Relaxed structures from a DFT study of a free-standing (01-12) film of 8 cation layers cut from α (corundum, R-3c) Al2O3; indexed on a 4.8 × 4.8 × 13.0 Å cell, with 1 HCl taken up on each face per 24 Å² cell

They can include metastable forms, forms that only their symmetry keeps from distorting, and reference structures, such as a clean host or a free molecule. Many lattices were held, and may come from another functional. Learned potentials proposed many of the starting structures, and made any amorphous part.

A film (16 Al, 2 Cl, 2 H and 24 O atoms), relaxed in r2SCAN+rVV10:
44
Lattice="4.7496 0 0 0 5.1177 0 0 0 30.2" pbc="T T F"
Cl 0.921 2.198 7.007
H 2.614 2.561 8.055
O 3.153 2.94 8.802
O 3.962 0.37 8.894
Al 0.034 2.022 9.02
Al 2.461 4.672 9.305
O 1.47 0.999 9.837
O 0.963 3.563 9.799
Al 2.388 2.412 10.619
Al 0.004 5.012 10.552
O 4.036 1.689 10.975
O 3.119 4.195 10.983
O 1.646 2.509 12.298
O 0.734 5.068 12.275
Al 4.747 1.743 12.652
Al 2.371 4.296 12.67
O 3.295 0.622 13.368
O 3.828 3.183 13.379
Al 2.376 2.065 14.074
Al 4.746 4.63 14.069
O 0.729 1.294 14.423
O 1.643 3.858 14.425
O 3.104 2.153 15.775
O 4.019 4.717 15.777
Al 0.001 1.381 16.131
Al 2.371 3.946 16.126
O 1.452 0.272 16.832
O 0.919 2.828 16.821
Al 2.376 1.715 17.529
Al 0 4.268 17.548
O 4.013 0.943 17.925
O 3.102 3.502 17.902
O 1.628 1.815 19.217
O 0.712 4.322 19.225
Al 4.743 0.999 19.648
Al 2.359 3.599 19.58
O 3.785 2.448 20.401
O 3.277 5.012 20.363
Al 2.286 1.339 20.894
Al 4.714 3.989 21.18
O 0.786 0.524 21.306
O 1.595 3.071 21.397
H 2.133 3.449 22.145
Cl 3.827 3.811 23.193
